Relaxed structures from a DFT study of the fcc Cu(111) / about 10 Å of melt-quenched TiN / fcc Cu(111) junction

They can include metastable forms and reference structures, such as a clean host or a free molecule. Learned potentials proposed many of the starting structures, and made any amorphous part.

One of the parted halves (Cu70N35Ti35), relaxed in r2SCAN with the first 28 atoms held:
140
Lattice="8.7588 0 0 2.1897 8.8496 0 0 0 43" pbc="T T F"
Cu 2.986 1.189 33.228
Cu 7.366 1.189 33.228
Cu 0.796 2.453 33.228
Cu 5.176 2.453 33.228
Cu 2.986 3.717 33.228
Cu 7.366 3.717 33.228
Cu 5.176 4.981 33.228
Cu 9.555 4.981 33.228
Cu 2.986 6.246 33.228
Cu 7.366 6.246 33.228
Cu 5.176 7.51 33.228
Cu 9.555 7.51 33.228
Cu 2.986 8.774 33.228
Cu 7.366 8.774 33.228
Cu 4.446 1.189 35.292
Cu 8.825 1.189 35.292
Cu 2.256 2.453 35.292
Cu 6.636 2.453 35.292
Cu 4.446 3.717 35.292
Cu 8.825 3.717 35.292
Cu 2.256 4.981 35.292
Cu 6.636 4.981 35.292
Cu 4.446 6.246 35.292
Cu 8.825 6.246 35.292
Cu 2.256 7.51 35.292
Cu 6.636 7.51 35.292
Cu 4.446 8.774 35.292
Cu 8.825 8.774 35.292
N 2.976 4.211 16.271
N 6.836 1.437 16.427
N 2.774 7.816 16.404
N 6.245 4.809 16.655
Ti 7.505 6.214 16.721
Ti 7.451 3.198 16.769
Ti 2.314 5.922 16.794
N 9.197 5.406 16.909
Ti 8.339 0.542 17.287
Ti 2.198 2.822 17.34
Ti 4.596 4.058 17.387
Ti 4.371 7.815 17.466
N 6.558 7.696 17.596
Ti 5.432 0.75 17.717
N 3.972 2.094 17.705
N 8.869 2.526 17.926
N 3.961 6.023 18.127
N 9.333 8.705 18.56
N 1.464 0.162 18.77
Ti 9.241 4.649 18.76
Ti 5.991 5.825 18.849
N 2.35 3.717 18.992
N 5.311 4.054 19.312
Ti 7.033 3.044 19.45
Ti 8.049 7.484 19.491
N 9.885 6.281 19.688
N 4.774 0.449 19.801
Ti 4.109 2.464 19.754
Ti 2.976 5.451 19.823
Ti 2.117 8.136 19.789
Ti 0.975 1.878 19.937
Ti 5.131 8.497 20.197
N 8.897 3.557 20.625
N 5.935 6.628 20.665
N 2.551 1.64 21.066
N 8.279 0.697 21.251
N 5.903 2.612 21.271
N 3.221 7.279 21.253
Ti 5.955 0.638 21.361
N 3.531 4.291 21.434
Ti 5.621 4.655 21.427
Ti 8.568 5.421 21.425
N 8.237 7.456 21.553
Ti 7.827 2.598 22.102
Ti 1.819 3.538 22.072
Ti 1.519 0.253 22.284
Ti 10.072 7.703 22.308
N 7.315 4.542 22.556
Ti 6.497 7.577 22.62
N 10.072 5.572 22.658
Ti 3.348 5.926 22.734
Ti 4.38 2.676 22.76
N 4.835 0.61 23.057
N 4.91 4.812 23.48
N 2.536 2.717 23.838
N 4.688 8.12 23.756
N 7.718 2.189 24.028
N 9.665 8.028 24.215
N 7.041 6.474 24.289
Ti 6.653 4.018 24.352
Ti 8.869 6.094 24.42
Ti 6.398 0.919 24.493
Ti 3.466 0.986 24.595
N 5.086 2.569 24.738
Ti 9.418 2.706 24.745
N 3.137 6.07 24.841
Ti 2.753 7.981 24.811
Ti 5.195 6.512 24.873
Ti 3.671 4.057 24.967
N 8.604 4.363 25.272
Cu 5.185 2.433 26.768
Cu 9.579 4.969 26.933
Cu 3.011 6.192 26.888
Cu 7.295 6.322 26.947
Cu 9.529 7.528 26.924
Cu 7.333 8.809 26.917
Cu 7.395 1.172 27.037
Cu 7.446 3.723 26.999
Cu 2.942 1.208 27.094
Cu 5.228 4.935 27.056
Cu 5.144 7.624 27.128
Cu 2.985 8.824 27.126
Cu 0.827 2.384 27.244
Cu 2.95 3.636 27.267
Cu 6.636 2.481 29.017
Cu 8.814 6.254 29.002
Cu 2.25 7.491 29.047
Cu 4.464 1.208 29.051
Cu 4.483 3.696 29.123
Cu 8.832 3.74 29.134
Cu 2.233 5.006 29.094
Cu 6.662 5 29.08
Cu 4.431 6.234 29.079
Cu 6.643 7.525 29.09
Cu 8.813 8.767 29.064
Cu 8.791 1.174 29.202
Cu 4.435 8.785 29.196
Cu 2.249 2.42 29.257
Cu 5.919 1.205 31.131
Cu 10.271 6.255 31.143
Cu 8.098 7.514 31.145
Cu 1.513 1.182 31.237
Cu 3.74 2.454 31.194
Cu 8.083 2.473 31.179
Cu 1.526 3.737 31.196
Cu 5.922 3.734 31.16
Cu 3.715 4.981 31.155
Cu 8.099 5.01 31.161
Cu 5.899 6.253 31.151
Cu 3.702 7.499 31.173
Cu 5.925 8.783 31.167
Cu 10.274 8.756 31.172

One of the parted halves (Cu70), relaxed in r2SCAN with the first 28 atoms held:
70
Lattice="8.7588 0 0 2.1897 8.8496 0 0 0 43" pbc="T T F"
Cu 2.92 0 6.5
Cu 7.299 0 6.5
Cu 0.73 1.264 6.5
Cu 5.109 1.264 6.5
Cu 2.92 2.528 6.5
Cu 7.299 2.528 6.5
Cu 5.109 3.793 6.5
Cu 9.489 3.793 6.5
Cu 2.92 5.057 6.5
Cu 7.299 5.057 6.5
Cu 5.109 6.321 6.5
Cu 9.489 6.321 6.5
Cu 2.92 7.585 6.5
Cu 7.299 7.585 6.5
Cu 1.46 0 8.564
Cu 5.839 0 8.564
Cu 3.65 1.264 8.564
Cu 8.029 1.264 8.564
Cu 1.46 2.528 8.564
Cu 5.839 2.528 8.564
Cu 3.65 3.793 8.564
Cu 8.029 3.793 8.564
Cu 1.46 5.057 8.564
Cu 5.839 5.057 8.564
Cu 3.65 6.321 8.564
Cu 8.029 6.321 8.564
Cu 5.839 7.585 8.564
Cu 10.219 7.585 8.564
Cu 4.378 0.007 10.623
Cu 8.757 0.006 10.623
Cu 2.188 1.271 10.624
Cu 6.567 1.271 10.623
Cu 4.378 2.535 10.624
Cu 8.757 2.535 10.623
Cu 2.188 3.799 10.624
Cu 6.567 3.799 10.623
Cu 4.377 5.063 10.624
Cu 8.757 5.063 10.623
Cu 2.188 6.328 10.623
Cu 6.567 6.328 10.623
Cu 4.378 7.592 10.624
Cu 8.757 7.592 10.623
Cu 2.916 0.013 12.684
Cu 7.295 0.013 12.682
Cu 0.726 1.277 12.682
Cu 5.106 1.278 12.683
Cu 2.916 2.542 12.684
Cu 7.295 2.541 12.683
Cu 5.106 3.806 12.684
Cu 9.484 3.805 12.683
Cu 2.916 5.07 12.683
Cu 7.295 5.069 12.684
Cu 5.105 6.334 12.684
Cu 9.485 6.334 12.682
Cu 2.916 7.598 12.683
Cu 7.295 7.598 12.682
Cu 1.458 0.022 14.725
Cu 5.837 0.022 14.724
Cu 3.648 1.286 14.725
Cu 8.027 1.286 14.724
Cu 1.458 2.55 14.725
Cu 5.838 2.55 14.726
Cu 3.648 3.815 14.726
Cu 8.027 3.814 14.726
Cu 1.458 5.079 14.725
Cu 5.837 5.078 14.728
Cu 3.648 6.343 14.727
Cu 8.027 6.343 14.725
Cu 5.838 7.607 14.726
Cu 10.217 7.607 14.724

One of the parted halves (Cu70N35Ti35), relaxed in r2SCAN with the first 28 atoms held:
140
Lattice="8.7588 0 0 2.1897 8.8496 0 0 0 43" pbc="T T F"
Cu 2.77 0.37 33.999
Cu 7.15 0.37 33.999
Cu 0.581 1.634 33.999
Cu 4.96 1.634 33.999
Cu 2.77 2.899 33.999
Cu 7.15 2.899 33.999
Cu 4.96 4.163 33.999
Cu 9.34 4.163 33.999
Cu 2.77 5.427 33.999
Cu 7.15 5.427 33.999
Cu 4.96 6.691 33.999
Cu 9.34 6.691 33.999
Cu 2.77 7.955 33.999
Cu 7.15 7.955 33.999
Cu 1.311 0.37 36.063
Cu 5.69 0.37 36.063
Cu 3.5 1.634 36.063
Cu 7.88 1.634 36.063
Cu 1.311 2.899 36.063
Cu 5.69 2.899 36.063
Cu 3.5 4.163 36.063
Cu 7.88 4.163 36.063
Cu 5.69 5.427 36.063
Cu 10.069 5.427 36.063
Cu 3.5 6.691 36.063
Cu 7.88 6.691 36.063
Cu 5.69 7.955 36.063
Cu 10.069 7.955 36.063
N 5.284 7.532 16.436
N 6.276 3.682 16.471
Ti 5.641 5.52 16.833
N 6.216 0.081 16.99
Ti 5.45 2.003 17.015
Ti 9.317 6.892 16.994
Ti 8.034 4.265 17.156
N 9.961 4.921 17.166
N 7.488 6.18 17.157
N 3.592 2.144 17.41
Ti 3.704 7.523 17.416
Ti 6.733 7.928 17.56
Ti 1.808 3.113 17.686
N 3.999 5.75 17.973
N 8.676 2.583 18.298
N 10.609 7.652 18.27
Ti 7.478 0.699 18.416
N 5.949 1.938 18.937
Ti 2.165 5.578 18.892
Ti 4.105 2.503 19.339
N 2.376 3.598 19.424
Ti 6.961 3.486 19.452
N 6.265 7.594 19.521
Ti 5.097 5.963 19.618
Ti 2.007 7.814 20.236
N 9.154 8.837 20.214
N 0.996 0.592 20.345
Ti 0.849 2.491 20.278
N 5.148 4.069 20.365
N 9.489 6.145 20.454
N 3.366 6.256 20.607
Ti 4.946 8.777 20.612
Ti 7.873 7.276 20.667
N 3.928 1.489 21.016
Ti 5.949 1.331 21.11
N 7.969 3.333 21.114
Ti 3.245 4.268 21.151
N 7.047 5.852 21.767
Ti 8.932 4.937 21.918
N 1.622 3.303 21.994
Ti 6.113 4.197 22.244
N 7.627 8.479 22.288
Ti 3.585 6.686 22.531
N 4.862 8.219 22.512
N 6.548 2.21 22.856
Ti 3.981 0.821 22.957
N 3.941 4.8 22.954
Ti 8.646 2.717 23.164
Ti 6.576 6.971 23.383
N 2.107 7.564 23.415
Ti 9.135 8.433 23.516
Ti 2.582 3.577 23.723
N 9.353 4.525 23.999
N 6.171 4.831 24.214
N 4.079 2.388 24.273
Ti 3.993 8.398 24.418
N 8.283 6.894 24.545
N 1.378 1.656 24.693
Ti 6.092 2.54 24.732
Ti 4.43 5.31 24.947
Ti 10.258 6.225 24.89
N 5.922 8.551 24.855
N 6.609 0.638 25.105
Ti 7.733 5.003 25.246
N 7.88 2.975 25.494
N 2.67 4.693 25.462
Ti 8.424 1.098 25.657
Ti 3.199 1.474 25.678
Ti 1.096 3.439 25.85
Ti 7.558 8.233 25.832
Cu 2.776 7.892 27.233
Cu 2.787 5.319 27.424
Cu 4.982 6.619 27.501
Cu 7.24 2.908 27.6
Cu 5.018 4.086 27.63
Cu 9.329 6.684 27.623
Cu 4.963 1.566 27.748
Cu 7.132 5.465 27.753
Cu 2.728 0.216 27.924
Cu 7.16 0.318 27.887
Cu 0.657 1.585 27.939
Cu 2.773 2.817 27.911
Cu 9.302 4.265 28.049
Cu 7.1 7.9 28.139
Cu 3.497 6.706 29.561
Cu 5.684 2.906 29.779
Cu 3.521 4.195 29.783
Cu 5.679 5.442 29.788
Cu 10.097 7.937 29.832
Cu 1.284 0.332 29.938
Cu 3.509 1.593 29.915
Cu 7.865 1.663 29.865
Cu 7.822 4.152 29.91
Cu 1.398 5.467 29.891
Cu 7.946 6.629 29.946
Cu 5.711 0.384 29.96
Cu 1.323 2.912 29.962
Cu 5.636 7.904 29.996
Cu 8.581 0.375 31.936
Cu 6.408 1.658 31.943
Cu 4.227 2.911 31.902
Cu 6.395 4.166 31.929
Cu 4.223 5.446 31.87
Cu 2.064 6.702 31.917
Cu 4.23 0.355 31.973
Cu 2.039 1.621 31.959
Cu 8.6 2.894 31.957
Cu 2.069 4.168 31.951
Cu 8.641 5.395 31.954
Cu 6.43 6.661 31.955
Cu 4.205 7.932 31.962
Cu 8.623 7.945 31.954

One of the parted halves (Cu70N35Ti35, net moment 1.6 μB), relaxed in r2SCAN with the first 28 atoms held:
140
Lattice="8.7588 0 0 2.1897 8.8496 0 0 0 43" pbc="T T F"
Cu 2.77 0.37 33.999
Cu 7.15 0.37 33.999
Cu 0.581 1.634 33.999
Cu 4.96 1.634 33.999
Cu 2.77 2.899 33.999
Cu 7.15 2.899 33.999
Cu 4.96 4.163 33.999
Cu 9.34 4.163 33.999
Cu 2.77 5.427 33.999
Cu 7.15 5.427 33.999
Cu 4.96 6.691 33.999
Cu 9.34 6.691 33.999
Cu 2.77 7.955 33.999
Cu 7.15 7.955 33.999
Cu 1.311 0.37 36.063
Cu 5.69 0.37 36.063
Cu 3.5 1.634 36.063
Cu 7.88 1.634 36.063
Cu 1.311 2.899 36.063
Cu 5.69 2.899 36.063
Cu 3.5 4.163 36.063
Cu 7.88 4.163 36.063
Cu 5.69 5.427 36.063
Cu 10.069 5.427 36.063
Cu 3.5 6.691 36.063
Cu 7.88 6.691 36.063
Cu 5.69 7.955 36.063
Cu 10.069 7.955 36.063
N 5.291 7.539 16.397
N 6.277 3.665 16.454
Ti 5.657 5.485 16.838
N 6.194 0.083 17.002
Ti 5.432 2.003 17.021
Ti 9.29 6.916 16.987
Ti 8.039 4.256 17.14
N 7.467 6.167 17.13
N 9.956 4.928 17.186
Ti 3.686 7.479 17.321
N 3.58 2.159 17.416
Ti 6.718 7.921 17.531
Ti 1.805 3.126 17.695
N 4.006 5.748 17.982
N 10.644 7.706 18.234
N 8.675 2.574 18.284
Ti 7.473 0.729 18.409
N 5.94 1.958 18.936
Ti 2.174 5.595 18.898
Ti 4.095 2.513 19.353
Ti 6.945 3.513 19.445
N 2.365 3.612 19.432
N 6.193 7.637 19.488
Ti 5.099 5.949 19.627
N 6.966 0.011 20.198
Ti 2.004 7.839 20.203
N 1.02 0.597 20.344
Ti 0.846 2.499 20.278
N 5.13 4.069 20.377
N 9.483 6.18 20.456
N 3.369 6.278 20.601
Ti 7.864 7.29 20.64
Ti 4.958 8.8 20.657
N 3.934 1.508 21.043
Ti 5.954 1.353 21.109
N 7.957 3.343 21.097
Ti 3.225 4.285 21.155
N 7.019 5.871 21.728
Ti 8.914 4.952 21.916
N 1.603 3.312 21.993
Ti 6.091 4.219 22.248
N 7.638 8.482 22.268
Ti 3.582 6.702 22.535
N 4.873 8.231 22.541
N 6.525 2.252 22.849
Ti 4.008 0.832 22.98
N 3.926 4.816 22.959
Ti 8.627 2.738 23.152
Ti 6.572 6.978 23.373
N 2.121 7.563 23.449
Ti 9.133 8.398 23.509
Ti 2.566 3.584 23.722
N 9.349 4.533 23.999
N 6.169 4.855 24.209
N 4.074 2.408 24.279
Ti 4.003 8.401 24.445
N 8.28 6.896 24.541
N 1.376 1.654 24.705
Ti 6.085 2.557 24.732
Ti 4.424 5.305 24.946
Ti 10.257 6.224 24.915
N 5.93 8.567 24.867
N 6.608 0.645 25.059
Ti 7.73 5.014 25.245
N 7.873 2.981 25.491
N 2.663 4.691 25.468
Ti 8.413 1.1 25.643
Ti 3.205 1.491 25.688
Ti 7.567 8.249 25.832
Ti 1.086 3.437 25.85
Cu 2.767 7.895 27.235
Cu 2.783 5.318 27.426
Cu 4.976 6.62 27.497
Cu 7.237 2.906 27.598
Cu 5.015 4.085 27.627
Cu 9.322 6.685 27.62
Cu 4.964 1.565 27.749
Cu 7.126 5.465 27.756
Cu 2.723 0.215 27.924
Cu 7.159 0.319 27.884
Cu 0.652 1.584 27.937
Cu 2.767 2.82 27.916
Cu 9.296 4.266 28.05
Cu 7.095 7.899 28.135
Cu 3.495 6.707 29.561
Cu 5.681 2.905 29.78
Cu 3.52 4.196 29.785
Cu 5.675 5.442 29.788
Cu 10.094 7.937 29.832
Cu 1.281 0.332 29.937
Cu 3.508 1.592 29.914
Cu 7.863 1.663 29.865
Cu 7.818 4.152 29.911
Cu 1.396 5.468 29.891
Cu 7.943 6.629 29.945
Cu 5.709 0.382 29.959
Cu 1.319 2.912 29.962
Cu 5.635 7.904 29.996
Cu 8.58 0.375 31.936
Cu 6.407 1.658 31.942
Cu 4.226 2.911 31.902
Cu 6.394 4.166 31.929
Cu 4.222 5.446 31.871
Cu 2.063 6.702 31.917
Cu 4.229 0.355 31.973
Cu 2.038 1.621 31.958
Cu 8.599 2.894 31.958
Cu 2.068 4.168 31.951
Cu 8.64 5.395 31.954
Cu 6.429 6.661 31.955
Cu 4.204 7.932 31.961
Cu 8.622 7.945 31.954
